Relaxed structures from a DFT study of these cases:
- dicarbonyl(cyclopentadienyl)(ethyl)ruthenium adsorbed on bare Ru(0001)
- the reaction RuCpEt(CO)2 → Ru(C5H5)Et(CO)* + CO* (RuCpEt(CO)2 = dicarbonyl(cyclopentadienyl)(ethyl)ruthenium) on bare Ru(0001)
- the reaction RuCpEt(CO)2 → C9H9O2Ru* + H* (by C-H scission; RuCpEt(CO)2 = dicarbonyl(cyclopentadienyl)(ethyl)ruthenium) on bare Ru(0001)

They can include metastable forms and reference structures, such as a clean host or a free molecule. Learned potentials proposed many of the starting structures, and made any amorphous part.

A slab (C9H10O2Ru65), relaxed in r2SCAN+rVV10 with the first 32 atoms held:
86
Lattice="10.788 0 0 -5.394 9.3427 0 0 0 27.5" pbc="T T F"
Ru 0 1.557 6
Ru 2.697 1.557 6
Ru 5.394 1.557 6
Ru 8.091 1.557 6
Ru -1.348 3.893 6
Ru 1.348 3.893 6
Ru 4.045 3.893 6
Ru 6.743 3.893 6
Ru -2.697 6.228 6
Ru 0 6.228 6
Ru 2.697 6.228 6
Ru 5.394 6.228 6
Ru -4.045 8.564 6
Ru -1.348 8.564 6
Ru 1.348 8.564 6
Ru 4.045 8.564 6
Ru 1.348 0.779 8.126
Ru 4.045 0.779 8.126
Ru 6.743 0.779 8.126
Ru 9.44 0.779 8.126
Ru 0 3.114 8.126
Ru 2.697 3.114 8.126
Ru 5.394 3.114 8.126
Ru 8.091 3.114 8.126
Ru -1.348 5.45 8.126
Ru 1.348 5.45 8.126
Ru 4.045 5.45 8.126
Ru 6.743 5.45 8.126
Ru -2.697 7.786 8.126
Ru 0 7.786 8.126
Ru 2.697 7.786 8.126
Ru 5.394 7.786 8.126
Ru -0.008 1.556 10.246
Ru 8.087 1.568 10.24
Ru 0.001 6.231 10.249
Ru -4.051 8.565 10.246
Ru 4.039 8.553 10.214
Ru 2.691 1.56 10.256
Ru 5.393 1.559 10.262
Ru -1.346 3.893 10.257
Ru 1.341 3.9 10.262
Ru 4.036 3.883 10.255
Ru 6.737 3.905 10.257
Ru -2.705 6.231 10.257
Ru 2.689 6.229 10.268
Ru 5.397 6.238 10.251
Ru -1.347 8.563 10.253
Ru 1.348 8.559 10.254
Ru 1.393 0.764 12.295
Ru 4.034 0.784 12.298
Ru 6.723 0.797 12.3
Ru 0.022 3.138 12.341
Ru 2.704 3.114 12.291
Ru 5.396 3.093 12.296
Ru 8.048 3.146 12.288
Ru 4.039 5.405 12.326
Ru 6.772 5.448 12.296
Ru -1.35 5.467 12.303
Ru 1.314 5.458 12.297
Ru -2.674 7.776 12.299
Ru -0.021 7.781 12.295
Ru 2.679 7.821 12.329
Ru 9.391 0.801 12.373
Ru 5.383 7.82 12.417
C 4.578 6.987 14.017
C -0.67 1.325 14.072
O 4.411 5.853 14.469
O -0.145 2.294 14.58
H -4.036 9.18 14.696
H 6.557 0.518 14.841
Ru 4.033 8.806 14.764
H 1.5 7.198 15.068
C 7.307 0.02 15.447
H 6.726 6.844 15.506
C -4.696 8.921 15.534
C 2.084 7.955 15.573
H 0.691 0.441 16.202
C -4.174 7.673 16.208
C 8.253 0.661 16.3
H 8.387 1.726 16.408
C 3.142 7.726 16.506
H -3.183 7.871 16.634
H 3.514 6.761 16.81
H 5.972 7.328 17.023
C 3.605 8.992 16.959
H 4.4 9.156 17.667

A slab (C9H10O2Ru65), relaxed in r2SCAN+rVV10 with the first 32 atoms held:
86
Lattice="10.788 0 0 -5.394 9.3427 0 0 0 27.5" pbc="T T F"
Ru 0 1.557 6
Ru 2.697 1.557 6
Ru 5.394 1.557 6
Ru 8.091 1.557 6
Ru -1.348 3.893 6
Ru 1.348 3.893 6
Ru 4.045 3.893 6
Ru 6.743 3.893 6
Ru -2.697 6.228 6
Ru 0 6.228 6
Ru 2.697 6.228 6
Ru 5.394 6.228 6
Ru -4.045 8.564 6
Ru -1.348 8.564 6
Ru 1.348 8.564 6
Ru 4.045 8.564 6
Ru 1.348 0.779 8.126
Ru 4.045 0.779 8.126
Ru 6.743 0.779 8.126
Ru 9.44 0.779 8.126
Ru 0 3.114 8.126
Ru 2.697 3.114 8.126
Ru 5.394 3.114 8.126
Ru 8.091 3.114 8.126
Ru -1.348 5.45 8.126
Ru 1.348 5.45 8.126
Ru 4.045 5.45 8.126
Ru 6.743 5.45 8.126
Ru -2.697 7.786 8.126
Ru 0 7.786 8.126
Ru 2.697 7.786 8.126
Ru 5.394 7.786 8.126
Ru 0 1.548 10.239
Ru 5.389 1.561 10.234
Ru 8.081 1.559 10.248
Ru 1.339 3.904 10.229
Ru 2.703 6.234 10.242
Ru -1.362 8.573 10.248
Ru 1.346 8.573 10.247
Ru 2.689 1.565 10.257
Ru -1.337 3.902 10.258
Ru 4.038 3.894 10.258
Ru 6.732 3.901 10.252
Ru -2.684 6.221 10.27
Ru -0.006 6.209 10.259
Ru 5.396 6.225 10.258
Ru -4.043 8.564 10.257
Ru 4.043 8.563 10.256
Ru 9.436 0.738 12.28
Ru 1.346 0.762 12.293
Ru 4.03 0.802 12.288
Ru 6.735 0.781 12.278
Ru 2.67 3.128 12.316
Ru 5.369 3.114 12.291
Ru 8.031 3.091 12.312
Ru 4.059 5.458 12.294
Ru 6.719 5.473 12.304
Ru -2.734 7.799 12.301
Ru 2.727 7.801 12.282
Ru 5.398 7.779 12.304
Ru -0.01 7.856 12.298
Ru 0 3.057 12.389
Ru 1.386 5.466 12.379
Ru -1.35 5.456 12.457
C -1.267 3.474 13.947
C 0.134 6.329 13.883
O 8.504 2.931 14.413
O 0.148 7.476 14.388
H 2.833 2.774 14.585
Ru 0.202 4.539 14.749
H -2.222 5.773 15.009
C 2.178 3.344 15.245
H 3.105 5.374 15.244
C 2.358 4.7 15.638
C -1.582 5.363 15.793
H 0.705 1.797 15.895
C 1.092 2.801 15.99
H -2.076 4.474 16.181
H -0.782 7.254 16.516
C 1.374 5.01 16.604
C 0.59 3.823 16.827
C -1.364 6.403 16.869
H 1.257 5.958 17.101
H -2.343 6.79 17.179
H -0.224 3.722 17.527
H -0.889 6 17.765

A slab (C9H10O2Ru65), relaxed in r2SCAN+rVV10 with the first 32 atoms held:
86
Lattice="10.788 0 0 -5.394 9.3427 0 0 0 27.5" pbc="T T F"
Ru 0 1.557 6
Ru 2.697 1.557 6
Ru 5.394 1.557 6
Ru 8.091 1.557 6
Ru -1.348 3.893 6
Ru 1.348 3.893 6
Ru 4.045 3.893 6
Ru 6.743 3.893 6
Ru -2.697 6.228 6
Ru 0 6.228 6
Ru 2.697 6.228 6
Ru 5.394 6.228 6
Ru -4.045 8.564 6
Ru -1.348 8.564 6
Ru 1.348 8.564 6
Ru 4.045 8.564 6
Ru 1.348 0.779 8.126
Ru 4.045 0.779 8.126
Ru 6.743 0.779 8.126
Ru 9.44 0.779 8.126
Ru 0 3.114 8.126
Ru 2.697 3.114 8.126
Ru 5.394 3.114 8.126
Ru 8.091 3.114 8.126
Ru -1.348 5.45 8.126
Ru 1.348 5.45 8.126
Ru 4.045 5.45 8.126
Ru 6.743 5.45 8.126
Ru -2.697 7.786 8.126
Ru 0 7.786 8.126
Ru 2.697 7.786 8.126
Ru 5.394 7.786 8.126
Ru 5.386 1.568 10.227
Ru 6.747 3.898 10.243
Ru 2.683 6.238 10.248
Ru 5.392 6.238 10.246
Ru -4.055 8.566 10.248
Ru -1.349 8.555 10.239
Ru 4.041 8.568 10.234
Ru -0.009 1.565 10.254
Ru 2.708 1.565 10.259
Ru 8.083 1.558 10.258
Ru -1.346 3.889 10.258
Ru 1.361 3.885 10.27
Ru 4.04 3.873 10.258
Ru -2.7 6.227 10.256
Ru 0.002 6.228 10.258
Ru 1.34 8.572 10.257
Ru 1.29 0.756 12.314
Ru 6.717 0.79 12.315
Ru 9.414 0.778 12.291
Ru -0.022 3.136 12.304
Ru 8.103 3.123 12.294
Ru -1.346 5.442 12.304
Ru 1.311 5.466 12.301
Ru 4.036 5.521 12.296
Ru 6.771 5.464 12.283
Ru -2.702 7.744 12.28
Ru -0.002 7.769 12.293
Ru 2.681 7.808 12.288
Ru 5.385 7.788 12.278
Ru 4.041 0.721 12.392
Ru 5.43 3.127 12.379
Ru 2.693 3.124 12.453
C 4.152 3.977 13.871
C 2.8 1.085 13.969
O 1.775 0.551 14.42
O 4.179 5.123 14.381
H 6.891 0.446 14.598
Ru 4.25 2.187 14.752
H 1.793 3.355 15.008
H 7.155 3.062 15.199
C 6.242 1.026 15.257
C 6.416 2.392 15.615
C 2.453 2.983 15.794
C 5.169 0.493 16.025
H -0.605 8.826 15.96
H 1.99 2.089 16.207
H 3.197 4.915 16.463
C 5.438 2.719 16.583
C 4.668 1.532 16.843
C 2.652 4.052 16.844
H 5.317 3.68 17.056
H 1.666 4.41 17.164
H 3.864 1.441 17.555
H 3.158 3.686 17.739

A slab (C9H10O2Ru65), relaxed in r2SCAN+rVV10 with the first 32 atoms held:
86
Lattice="10.788 0 0 -5.394 9.3427 0 0 0 27.5" pbc="T T F"
Ru 0 1.557 6
Ru 2.697 1.557 6
Ru 5.394 1.557 6
Ru 8.091 1.557 6
Ru -1.348 3.893 6
Ru 1.348 3.893 6
Ru 4.045 3.893 6
Ru 6.743 3.893 6
Ru -2.697 6.228 6
Ru 0 6.228 6
Ru 2.697 6.228 6
Ru 5.394 6.228 6
Ru -4.045 8.564 6
Ru -1.348 8.564 6
Ru 1.348 8.564 6
Ru 4.045 8.564 6
Ru 1.348 0.779 8.126
Ru 4.045 0.779 8.126
Ru 6.743 0.779 8.126
Ru 9.44 0.779 8.126
Ru 0 3.114 8.126
Ru 2.697 3.114 8.126
Ru 5.394 3.114 8.126
Ru 8.091 3.114 8.126
Ru -1.348 5.45 8.126
Ru 1.348 5.45 8.126
Ru 4.045 5.45 8.126
Ru 6.743 5.45 8.126
Ru -2.697 7.786 8.126
Ru 0 7.786 8.126
Ru 2.697 7.786 8.126
Ru 5.394 7.786 8.126
Ru 5.386 1.56 10.236
Ru 8.101 1.555 10.237
Ru -0.008 6.228 10.244
Ru 5.39 6.228 10.247
Ru 1.348 8.575 10.234
Ru 2.697 1.55 10.252
Ru 0.007 1.556 10.255
Ru -1.352 3.895 10.261
Ru 1.339 3.904 10.255
Ru 4.043 3.898 10.265
Ru 6.733 3.899 10.252
Ru -2.705 6.23 10.251
Ru 2.702 6.236 10.251
Ru -4.043 8.569 10.26
Ru -1.355 8.564 10.266
Ru 4.038 8.563 10.265
Ru 1.316 0.754 12.299
Ru 9.472 0.792 12.294
Ru -0.032 3.12 12.294
Ru 2.654 3.149 12.319
Ru 5.417 3.131 12.326
Ru 8.108 3.125 12.295
Ru 1.34 5.431 12.275
Ru -1.353 5.45 12.294
Ru 4.056 5.483 12.293
Ru 6.74 5.471 12.295
Ru -2.734 7.77 12.307
Ru -0.01 7.755 12.313
Ru 2.692 7.766 12.328
Ru 5.396 7.781 12.303
Ru 4.047 0.776 12.436
Ru 6.765 0.851 12.371
C 0.978 9.11 13.941
C 3.704 1.917 14.026
O 1.308 7.962 14.302
O 2.828 2.662 14.467
Ru 5.502 1.393 14.777
H 8.016 3.174 14.782
H -1.361 8.441 14.833
H 5.642 4.416 15.074
C 7.193 2.84 15.406
C 5.945 3.506 15.571
C -1.053 9.076 15.666
H 2.371 0.625 15.896
H -0.317 8.519 16.245
H 8.02 0.988 16.343
C 7.214 1.701 16.26
C 3.132 0.116 16.489
C 5.182 2.765 16.52
H 4.185 3.005 16.852
H -2.724 8.548 16.89
C 5.978 1.66 16.952
H 3.37 0.756 17.342
H 5.686 0.917 17.676

A slab (C9H10O2Ru65), relaxed in r2SCAN+rVV10 with the first 32 atoms held:
86
Lattice="10.788 0 0 -5.394 9.3427 0 0 0 27.5" pbc="T T F"
Ru 0 1.557 6
Ru 2.697 1.557 6
Ru 5.394 1.557 6
Ru 8.091 1.557 6
Ru -1.348 3.893 6
Ru 1.348 3.893 6
Ru 4.045 3.893 6
Ru 6.743 3.893 6
Ru -2.697 6.228 6
Ru 0 6.228 6
Ru 2.697 6.228 6
Ru 5.394 6.228 6
Ru -4.045 8.564 6
Ru -1.348 8.564 6
Ru 1.348 8.564 6
Ru 4.045 8.564 6
Ru 1.348 0.779 8.126
Ru 4.045 0.779 8.126
Ru 6.743 0.779 8.126
Ru 9.44 0.779 8.126
Ru 0 3.114 8.126
Ru 2.697 3.114 8.126
Ru 5.394 3.114 8.126
Ru 8.091 3.114 8.126
Ru -1.348 5.45 8.126
Ru 1.348 5.45 8.126
Ru 4.045 5.45 8.126
Ru 6.743 5.45 8.126
Ru -2.697 7.786 8.126
Ru 0 7.786 8.126
Ru 2.697 7.786 8.126
Ru 5.394 7.786 8.126
Ru 0.007 1.568 10.198
Ru 5.396 1.555 10.238
Ru 8.081 1.558 10.242
Ru 1.345 3.889 10.244
Ru -0.005 6.229 10.245
Ru 4.039 8.555 10.228
Ru 2.691 1.552 10.265
Ru -1.343 3.895 10.266
Ru 4.053 3.896 10.262
Ru 6.74 3.898 10.26
Ru -2.701 6.23 10.251
Ru 2.69 6.227 10.251
Ru 5.395 6.225 10.255
Ru -4.044 8.579 10.26
Ru -1.359 8.569 10.257
Ru 1.343 8.572 10.255
Ru 6.717 0.788 12.332
Ru 9.43 0.751 12.303
Ru 0 3.099 12.324
Ru 2.719 3.148 12.302
Ru 5.367 3.135 12.297
Ru 8.091 3.159 12.299
Ru 4.032 5.439 12.298
Ru 6.74 5.44 12.3
Ru -1.355 5.48 12.298
Ru 1.348 5.453 12.287
Ru 2.669 7.744 12.277
Ru -2.68 7.761 12.339
Ru 0.002 7.758 12.296
Ru 5.369 7.769 12.314
Ru 4.04 0.775 12.353
Ru 1.325 0.789 12.479
C 2.663 0.239 13.862
C 8.578 1.117 14.109
H 4.896 8.094 14.15
O 7.426 1.036 14.506
Ru -0.381 1.508 14.599
H 0.422 4.468 14.804
O 2.919 0.058 15.008
C 5.184 8.721 15.045
H -4.564 8.504 15.275
C 0.236 3.577 15.386
H 2.264 2.643 15.559
C 1.216 2.637 15.82
H -1.962 3.693 15.78
C -1.022 3.183 15.933
H 3.203 8.415 15.914
C 4.251 8.191 16.122
H 4.348 7.102 16.2
C 0.569 1.674 16.634
C -0.817 2.012 16.72
H 1.052 0.825 17.092
H 4.499 8.607 17.101
H 9.211 1.483 17.272

A slab (C9H10O2Ru65), relaxed in r2SCAN+rVV10 with the first 32 atoms held:
86
Lattice="10.788 0 0 -5.394 9.3427 0 0 0 27.5" pbc="T T F"
Ru 0 1.557 6
Ru 2.697 1.557 6
Ru 5.394 1.557 6
Ru 8.091 1.557 6
Ru -1.348 3.893 6
Ru 1.348 3.893 6
Ru 4.045 3.893 6
Ru 6.743 3.893 6
Ru -2.697 6.228 6
Ru 0 6.228 6
Ru 2.697 6.228 6
Ru 5.394 6.228 6
Ru -4.045 8.564 6
Ru -1.348 8.564 6
Ru 1.348 8.564 6
Ru 4.045 8.564 6
Ru 1.348 0.779 8.126
Ru 4.045 0.779 8.126
Ru 6.743 0.779 8.126
Ru 9.44 0.779 8.126
Ru 0 3.114 8.126
Ru 2.697 3.114 8.126
Ru 5.394 3.114 8.126
Ru 8.091 3.114 8.126
Ru -1.348 5.45 8.126
Ru 1.348 5.45 8.126
Ru 4.045 5.45 8.126
Ru 6.743 5.45 8.126
Ru -2.697 7.786 8.126
Ru 0 7.786 8.126
Ru 2.697 7.786 8.126
Ru 5.394 7.786 8.126
Ru 5.392 1.558 10.244
Ru 1.338 3.879 10.21
Ru 0.002 6.232 10.239
Ru 2.71 6.237 10.232
Ru -0.007 1.559 10.253
Ru 2.694 1.562 10.252
Ru 8.086 1.558 10.252
Ru -1.337 3.903 10.252
Ru 4.032 3.897 10.265
Ru 6.735 3.893 10.257
Ru -2.694 6.227 10.261
Ru 5.39 6.229 10.259
Ru -4.046 8.565 10.263
Ru -1.353 8.564 10.253
Ru 1.348 8.57 10.26
Ru 4.039 8.57 10.272
Ru 1.332 0.769 12.296
Ru 4.043 0.783 12.294
Ru 6.717 0.792 12.293
Ru 9.443 0.767 12.296
Ru 2.698 3.117 12.3
Ru 5.372 3.118 12.298
Ru 8.043 3.091 12.324
Ru 4.076 5.443 12.293
Ru 6.698 5.474 12.298
Ru -2.714 7.79 12.304
Ru -0.041 7.839 12.29
Ru 2.709 7.81 12.335
Ru 5.407 7.799 12.305
Ru 0.046 3.107 12.386
Ru -1.346 5.492 12.395
Ru 1.348 5.471 12.352
C -1.286 3.977 13.813
C 1.486 6.269 14.129
O 8.534 3.424 14.397
O 2.081 7.221 14.591
H -1.196 6.856 14.65
H 2.048 1.976 14.815
Ru 0.446 4.655 14.767
C 1.64 2.753 15.448
H 3.302 4.235 15.546
C -0.948 6.207 15.499
H -1.855 5.654 15.747
H -0.418 2.006 15.901
C 2.312 3.934 15.857
C 0.349 2.75 16.058
H 0.459 7.582 16.432
C -0.484 7.078 16.648
C 1.447 4.657 16.729
H -1.232 7.858 16.828
C 0.234 3.904 16.865
H 1.685 5.587 17.218
H -0.623 4.174 17.461
H -0.373 6.527 17.585

A slab (C9H10O2Ru65), relaxed in r2SCAN+rVV10 with the first 32 atoms held:
86
Lattice="10.788 0 0 -5.394 9.3427 0 0 0 27.5" pbc="T T F"
Ru 0 1.557 6
Ru 2.697 1.557 6
Ru 5.394 1.557 6
Ru 8.091 1.557 6
Ru -1.348 3.893 6
Ru 1.348 3.893 6
Ru 4.045 3.893 6
Ru 6.743 3.893 6
Ru -2.697 6.228 6
Ru 0 6.228 6
Ru 2.697 6.228 6
Ru 5.394 6.228 6
Ru -4.045 8.564 6
Ru -1.348 8.564 6
Ru 1.348 8.564 6
Ru 4.045 8.564 6
Ru 1.348 0.779 8.126
Ru 4.045 0.779 8.126
Ru 6.743 0.779 8.126
Ru 9.44 0.779 8.126
Ru 0 3.114 8.126
Ru 2.697 3.114 8.126
Ru 5.394 3.114 8.126
Ru 8.091 3.114 8.126
Ru -1.348 5.45 8.126
Ru 1.348 5.45 8.126
Ru 4.045 5.45 8.126
Ru 6.743 5.45 8.126
Ru -2.697 7.786 8.126
Ru 0 7.786 8.126
Ru 2.697 7.786 8.126
Ru 5.394 7.786 8.126
Ru -0.003 1.562 10.231
Ru 8.095 1.565 10.239
Ru -1.359 3.892 10.231
Ru 1.351 3.896 10.232
Ru 0.002 6.221 10.242
Ru -4.044 8.556 10.245
Ru 4.042 8.57 10.24
Ru 2.69 1.559 10.263
Ru 5.385 1.556 10.267
Ru 4.037 3.881 10.263
Ru 6.735 3.895 10.26
Ru -2.706 6.233 10.27
Ru 2.689 6.228 10.265
Ru 5.39 6.232 10.254
Ru -1.35 8.566 10.254
Ru 1.339 8.56 10.252
Ru 1.337 0.755 12.317
Ru 4.05 0.781 12.303
Ru 6.733 0.783 12.308
Ru 9.434 0.798 12.307
Ru 2.705 3.114 12.295
Ru 5.394 3.096 12.295
Ru 8.068 3.124 12.293
Ru 4.04 5.4 12.333
Ru 6.769 5.432 12.297
Ru -1.363 5.471 12.294
Ru 1.332 5.47 12.294
Ru -2.674 7.771 12.299
Ru -0.024 7.772 12.297
Ru 2.671 7.812 12.306
Ru -0.011 3.144 12.434
Ru 5.367 7.808 12.378
C 4.488 6.968 14.052
H 1.294 0.766 14.176
C -0.051 3.372 14.278
O 4.381 5.825 14.49
Ru 4.011 8.79 14.53
H 6.673 0.8 14.748
H -3.56 7.678 14.824
C 0.644 0.161 14.899
H 1.387 7.488 15.223
C 7.437 0.284 15.323
O -0.08 3.51 15.43
C -3.819 8.481 15.526
H 0.458 0.988 15.59
C 2.077 8.227 15.605
H -2.883 8.943 15.857
C 8.512 0.901 16.019
H 8.764 1.95 16.005
H -4.287 7.997 16.388
C 3.156 7.987 16.504
C 3.8 9.219 16.749
H 3.455 7.022 16.883
H 10.06 0.021 17.376

A slab (C9H10O2Ru65), relaxed in r2SCAN+rVV10 with the first 32 atoms held:
86
Lattice="10.788 0 0 -5.394 9.3427 0 0 0 27.5" pbc="T T F"
Ru 0 1.557 6
Ru 2.697 1.557 6
Ru 5.394 1.557 6
Ru 8.091 1.557 6
Ru -1.348 3.893 6
Ru 1.348 3.893 6
Ru 4.045 3.893 6
Ru 6.743 3.893 6
Ru -2.697 6.228 6
Ru 0 6.228 6
Ru 2.697 6.228 6
Ru 5.394 6.228 6
Ru -4.045 8.564 6
Ru -1.348 8.564 6
Ru 1.348 8.564 6
Ru 4.045 8.564 6
Ru 1.348 0.779 8.126
Ru 4.045 0.779 8.126
Ru 6.743 0.779 8.126
Ru 9.44 0.779 8.126
Ru 0 3.114 8.126
Ru 2.697 3.114 8.126
Ru 5.394 3.114 8.126
Ru 8.091 3.114 8.126
Ru -1.348 5.45 8.126
Ru 1.348 5.45 8.126
Ru 4.045 5.45 8.126
Ru 6.743 5.45 8.126
Ru -2.697 7.786 8.126
Ru 0 7.786 8.126
Ru 2.697 7.786 8.126
Ru 5.394 7.786 8.126
Ru 0.002 1.546 10.235
Ru 2.693 1.562 10.235
Ru 5.387 1.561 10.237
Ru 8.085 1.556 10.247
Ru -1.344 3.901 10.248
Ru 1.348 3.896 10.237
Ru 4.042 3.892 10.235
Ru 2.709 6.235 10.233
Ru 1.349 8.568 10.248
Ru 6.738 3.905 10.254
Ru -2.683 6.221 10.264
Ru -0.012 6.217 10.265
Ru 5.399 6.231 10.256
Ru -4.044 8.562 10.256
Ru -1.358 8.566 10.255
Ru 4.041 8.565 10.252
Ru 9.433 0.739 12.281
Ru 1.345 0.76 12.281
Ru 4.015 0.797 12.31
Ru 6.748 0.774 12.301
Ru 5.374 3.13 12.309
Ru 8.039 3.098 12.306
Ru 1.357 5.467 12.316
Ru 4.073 5.466 12.278
Ru 6.721 5.478 12.301
Ru -2.734 7.798 12.298
Ru -0.006 7.842 12.314
Ru 2.727 7.805 12.28
Ru 5.391 7.79 12.302
Ru -0.012 3.087 12.352
Ru 2.673 3.136 12.37
Ru -1.35 5.472 12.506
H 5.395 1.555 13.376
C -1.368 3.645 13.942
C -0.075 6.4 13.997
O 8.425 3.072 14.415
C 2.262 3.466 14.357
O -0.015 7.547 14.453
Ru 0.22 4.567 14.664
H 3.118 5.518 14.743
H 1.029 1.702 15.015
C 2.494 4.698 15.082
C 1.406 2.692 15.235
H -2.107 5.656 15.509
C -1.318 5.196 16.104
C 1.765 4.705 16.293
C 1.085 3.442 16.391
H -1.711 4.259 16.498
H -0.366 7.014 16.836
H 1.765 5.493 17.027
H 0.469 3.117 17.215
C -0.881 6.129 17.213
H -1.764 6.479 17.759
H -0.234 5.639 17.943

A slab (C9H10O2Ru65), relaxed in r2SCAN+rVV10 with the first 32 atoms held:
86
Lattice="10.788 0 0 -5.394 9.3427 0 0 0 27.5" pbc="T T F"
Ru 0 1.557 6
Ru 2.697 1.557 6
Ru 5.394 1.557 6
Ru 8.091 1.557 6
Ru -1.348 3.893 6
Ru 1.349 3.893 6
Ru 4.046 3.893 6
Ru 6.743 3.893 6
Ru -2.697 6.229 6
Ru 0 6.229 6
Ru 2.697 6.229 6
Ru 5.394 6.229 6
Ru -4.045 8.564 6
Ru -1.348 8.564 6
Ru 1.349 8.564 6
Ru 4.046 8.564 6
Ru 1.349 0.779 8.126
Ru 4.045 0.779 8.126
Ru 6.743 0.779 8.126
Ru 9.44 0.779 8.126
Ru 0 3.114 8.126
Ru 2.697 3.114 8.126
Ru 5.394 3.114 8.126
Ru 8.091 3.114 8.126
Ru -1.348 5.45 8.126
Ru 1.349 5.45 8.126
Ru 4.046 5.45 8.126
Ru 6.743 5.45 8.126
Ru -2.697 7.786 8.126
Ru 0 7.786 8.126
Ru 2.697 7.786 8.126
Ru 5.394 7.786 8.126
Ru 0.005 1.562 10.228
Ru -1.358 3.899 10.239
Ru -4.047 8.556 10.239
Ru -1.343 8.564 10.25
Ru 1.352 8.568 10.232
Ru 2.679 1.569 10.264
Ru 5.402 1.564 10.253
Ru 8.095 1.56 10.256
Ru 1.347 3.876 10.264
Ru 4.025 3.884 10.267
Ru 6.738 3.892 10.257
Ru -2.699 6.229 10.256
Ru 0 6.238 10.25
Ru 2.705 6.236 10.253
Ru 5.388 6.229 10.257
Ru 4.048 8.572 10.256
Ru 4.104 0.757 12.312
Ru 6.755 0.778 12.286
Ru 9.465 0.798 12.335
Ru 5.42 3.137 12.298
Ru 8.067 3.132 12.29
Ru 6.737 5.449 12.301
Ru -1.387 5.467 12.284
Ru 1.355 5.52 12.311
Ru 4.075 5.467 12.298
Ru -2.702 7.748 12.282
Ru 0.003 7.793 12.281
Ru 2.7 7.803 12.286
Ru 5.394 7.763 12.29
Ru 1.352 0.725 12.379
Ru -0.046 3.147 12.376
Ru 2.682 3.113 12.445
C 2.647 1.257 13.928
C 1.101 3.994 13.915
H 9.02 0.547 14.323
O 3.66 0.731 14.425
O 1.138 5.132 14.422
Ru 1.08 2.177 14.719
H 4.49 3.113 14.817
H 3.602 4.658 14.844
C 9.79 0.999 14.977
H 8.983 3.052 15.321
C 3.861 3.769 15.43
H 5.755 8.615 15.373
C 0.04 0.272 15.63
C -1.108 2.276 15.602
C 2.647 3.059 15.983
H 4.49 4.115 16.261
C 0.587 1.1 16.632
H 2.977 2.211 16.582
C -0.129 2.351 16.614
H 2.088 3.753 16.61
H 1.378 0.83 17.313
H 0.03 3.185 17.277
